Relaxed surfaces of YGaTeO6 (P-31c)

Miller indices refer to the conventional cell with roughly a = 5.2 Å, c = 9.9 Å. A slab's termination, or an adsorbate's site, needn't be the most stable one. Unless it was free, the lattice is the bulk crystal's, which may come from another functional.

A (10-12) slab (8 Ga, 48 O, 8 Te and 8 Y atoms), relaxed in r2SCAN:
72
Lattice="5.1011 0 0 0 13.1808 0 0 0 27.5052" pbc="T T F"
O 4.083 3.574 7.67
O 1.472 10.024 7.738
O 3.286 6.199 7.925
O 0.761 12.846 7.925
O 1.686 2.85 8.421
Te 2.676 4.529 8.448
Ga 0.114 11.229 8.403
O 4.117 9.305 8.494
Y 2.385 0.585 8.771
O 0.957 5.217 8.92
Y 5.021 7.321 8.908
O 3.428 11.71 8.957
Ga 0.046 3.409 9.272
Te 2.533 10.002 9.288
O 4.411 1.649 9.733
O 1.85 8.222 9.742
O 3.484 4.375 10.125
O 1.006 10.9 10.118
O 1.631 0.622 10.878
O 4.24 7.164 10.952
O 0.76 3.246 11.128
O 3.301 9.858 11.08
Te 0.023 1.492 11.494
Ga 2.562 8.082 11.552
O 4.246 12.98 11.798
O 1.613 6.337 11.885
Y 5.085 10.846 12.113
Y 2.53 4.243 12.22
O 3.555 2.205 12.355
O 0.916 8.757 12.408
Ga 2.583 0.488 12.605
Te 0.022 7.075 12.675
O 4.397 5.328 13.033
O 1.857 11.882 13.034
O 0.94 1.433 13.194
O 3.528 7.97 13.273
O 4.124 10.844 14.232
O 1.61 4.2 14.311
O 3.255 0.305 14.472
O 0.694 6.932 14.471
Te 2.529 11.739 14.83
Ga 5.068 5.145 14.9
O 4.096 3.428 15.15
O 1.635 10.056 15.097
Y 0.02 1.39 15.285
Y 2.566 7.968 15.392
O 0.938 12.477 15.62
O 3.406 5.834 15.707
Te 2.528 4.141 16.011
Ga 5.089 10.732 15.953
O 1.79 2.388 16.378
O 4.351 8.956 16.425
O 0.919 5.011 16.627
O 3.411 11.65 16.553
O 4.168 1.258 17.38
O 1.545 7.914 17.387
O 3.241 3.984 17.772
O 0.701 10.592 17.763
Ga 2.504 2.224 18.233
Te 0.017 8.812 18.217
O 4.224 7.104 18.548
O 1.593 0.416 18.586
Y 2.63 11.493 18.598
Y 0.166 5.048 18.735
O 3.535 9.509 19.012
Te 4.975 1.105 19.057
O 0.865 2.783 19.084
Ga 2.437 7.584 19.103
O 1.789 5.968 19.581
O 4.365 12.615 19.581
O 3.568 2.059 19.835
O 1.079 8.79 19.767

A (10-10) slab (6 Ga, 36 O, 6 Te and 6 Y atoms), relaxed in r2SCAN:
54
Lattice="5.1011 0 0 0 9.7812 0 0 0 30.0255" pbc="T T F"
O 4.086 1.503 7.742
O 1.015 3.388 7.742
Ga 2.551 2.445 7.995
O 1.534 1.238 9.055
Te 0 2.445 9.087
O 3.567 3.652 9.055
O 4.336 1.413 10.53
O 0.765 3.478 10.53
O 4.312 6.229 10.67
O 0.789 8.442 10.67
Y 2.45 0.009 10.785
Y 2.651 4.881 10.785
Te 0 7.336 11.961
Ga 0 2.445 12.051
O 1.587 6.242 12.158
O 3.514 8.43 12.158
O 1.637 1.38 12.261
O 3.464 3.51 12.261
O 4.132 1.367 13.419
O 0.969 3.524 13.419
O 4.215 6.287 13.387
O 0.886 8.385 13.387
Ga 2.551 7.336 13.494
Te 2.551 2.445 13.595
Y 0 0 15.013
O 1.853 1.361 14.996
O 3.249 3.529 14.996
Y 0 4.891 15.013
O 1.853 6.252 15.029
O 3.249 8.42 15.029
Te 2.551 7.336 16.431
Ga 2.551 2.445 16.532
O 4.215 1.396 16.638
O 0.886 3.494 16.638
O 4.132 6.257 16.606
O 0.969 8.414 16.606
O 1.637 6.271 17.765
O 3.464 8.401 17.765
O 1.587 1.351 17.868
O 3.514 3.539 17.868
Ga 0 7.336 17.974
Te 0 2.445 18.064
Y 2.45 4.9 19.241
Y 2.651 9.772 19.241
O 4.312 1.339 19.355
O 0.789 3.552 19.355
O 4.336 6.304 19.496
O 0.765 8.368 19.496
Te 0 7.336 20.939
O 1.534 6.129 20.97
O 3.567 8.543 20.97
Ga 2.551 7.336 22.031
O 4.086 6.393 22.283
O 1.015 8.278 22.283

A (11-24) slab (12 Ga, 72 O, 12 Te and 12 Y atoms), relaxed in r2SCAN:
108
Lattice="8.8353 0 0 0 14.1335 0 0 0 24.7031" pbc="T T F"
O 4.345 6.114 7.473
O 4.491 13.181 7.473
O 7.076 6.335 7.706
O 1.76 13.402 7.706
O 4.143 3.678 7.95
O 1.905 6.73 7.933
O 4.693 10.745 7.95
O 6.93 13.796 7.933
O 6.738 3.266 8.01
O 1.406 3.959 8.003
Ga 5.838 4.873 7.966
O 2.097 10.332 8.01
O 7.43 11.025 8.003
Ga 2.998 11.94 7.966
Y 5.004 1.577 8.126
Y 3.831 8.643 8.126
Te 2.85 5.09 8.163
Te 5.986 12.157 8.163
O 0.176 1.114 9.319
O 8.66 8.181 9.319
O 3.058 1.176 9.385
Y 8.537 3.364 9.423
O 5.778 8.243 9.385
Y 0.298 10.431 9.423
Te 7.214 6.911 9.492
Te 1.622 13.977 9.492
O 6.181 1.286 9.811
O 5.96 5.435 9.815
Ga 1.324 6.924 9.811
O 2.655 8.353 9.811
O 2.875 12.502 9.815
Ga 7.512 13.99 9.811
O 8.69 5.678 9.905
O 0.145 12.745 9.905
O 2.906 5.46 9.991
O 5.929 12.526 9.991
O 4.567 2.946 11.174
O 1.602 3.078 11.182
O 4.268 10.013 11.174
O 7.233 10.144 11.182
Ga 3.051 1.708 11.322
Ga 5.785 8.775 11.322
O 1.767 0.216 11.401
O 7.274 3.094 11.432
O 7.068 7.283 11.401
O 1.561 10.161 11.432
Y 4.643 5.27 11.601
Y 4.192 12.337 11.601
O 7.342 0.315 11.729
Te 5.977 1.7 11.679
O 1.493 7.382 11.729
Te 2.859 8.766 11.679
O 4.537 0.449 11.811
O 4.299 7.516 11.811
O 0.119 4.776 12.892
O 8.716 11.843 12.892
Te 1.559 3.526 13.024
O 2.924 4.911 12.975
Te 7.276 10.593 13.024
O 5.911 11.977 12.975
Y 8.61 7.023 13.102
Y 0.225 14.089 13.102
O 2.857 2.131 13.272
O 6.185 5.009 13.302
O 5.979 9.198 13.272
O 2.65 12.076 13.302
Ga 7.468 3.517 13.381
Ga 1.367 10.584 13.381
O 6.02 2.148 13.522
O 0.15 2.279 13.529
O 2.816 9.215 13.522
O 8.686 9.346 13.529
O 1.512 6.833 14.712
O 7.324 13.899 14.712
O 4.563 6.614 14.798
O 4.272 13.681 14.798
O 1.763 3.94 14.892
Ga 3.094 5.369 14.892
O 7.293 6.857 14.888
O 7.072 11.006 14.892
Ga 5.741 12.435 14.892
O 1.543 13.924 14.888
Te 6.039 5.382 15.211
Te 2.796 12.449 15.211
Y 4.119 1.862 15.28
O 7.475 4.049 15.318
Y 4.716 8.929 15.28
O 1.36 11.116 15.318
O 4.593 4.111 15.384
O 4.242 11.178 15.384
Te 7.267 0.135 16.541
Te 1.568 7.202 16.541
Y 0.586 3.649 16.577
Y 8.249 10.716 16.577
Ga 1.42 0.353 16.737
O 5.823 1.267 16.7
O 2.321 1.96 16.694
Ga 7.415 7.419 16.737
O 3.012 8.334 16.7
O 6.515 9.027 16.694
O 8.56 1.547 16.754
O 2.513 5.563 16.77
O 0.275 8.614 16.754
O 6.323 12.63 16.77
O 6.177 5.957 16.997
O 2.658 13.024 16.997
O 0.073 6.178 17.23
O 8.762 13.245 17.23

A (10-11) slab (6 Ga, 36 O, 6 Te and 6 Y atoms), relaxed in r2SCAN with the first 19 atoms held:
54
Lattice="5.1011 0 0 2.5505 10.7325 0 0 0 27.9499" pbc="T T F"
Ga 2.551 10.537 11.985
O 4.398 3.873 12.248
O 3.442 0.722 12.56
O 6.695 8.997 12.785
O 5.804 5.83 13.132
Te 5.101 9.93 13.327
O 0.956 0.221 13.669
O 1.594 3.238 13.655
Y 2.551 7.096 13.662
Te 5.101 4.261 13.998
O 4.398 8.361 14.193
O 3.507 5.195 14.539
O 4.21 2.737 14.764
O 5.804 10.318 15.077
Ga 2.551 3.655 15.34
O 5.993 4.694 15.648
Y 5.101 0.82 15.675
O 6.76 7.679 15.702
Ga 5.101 8.718 16.011
O 4.038 0.566 7.627
Ga 2.514 1.365 8.223
O 0.963 2.299 8.32
O 4.049 10.553 8.719
O 3.274 7.539 8.992
Te 5.06 0.926 9.228
O 3.523 2.007 9.694
O 4.158 5.003 9.656
Y 4.995 8.818 9.794
Te 2.724 6.12 10.053
O 6.875 10.122 10.146
O 6.12 6.941 10.354
O 1.736 4.569 10.676
O 0.739 1.334 10.949
Ga 5.185 5.381 11.288
O 3.568 6.616 11.642
Y 2.554 2.618 11.721
O 4.194 9.494 11.66
O 1.761 2.136 16.292
O 3.449 9.633 16.545
O 4.141 7.155 16.752
O 3.257 4.082 17.08
Te 2.576 8.065 17.443
O 3.973 1.392 17.575
Y 5.159 5.323 17.63
O 6.092 9.172 17.643
Te 2.493 2.604 18.062
O 1.747 6.552 18.163
O 0.942 3.527 18.58
O 1.532 1.089 18.86
O 3.417 8.534 19.04
Ga 4.849 1.593 19.32
Y 5.106 9.962 19.403
O 3.555 2.973 19.571
O 4.228 0.181 20.238
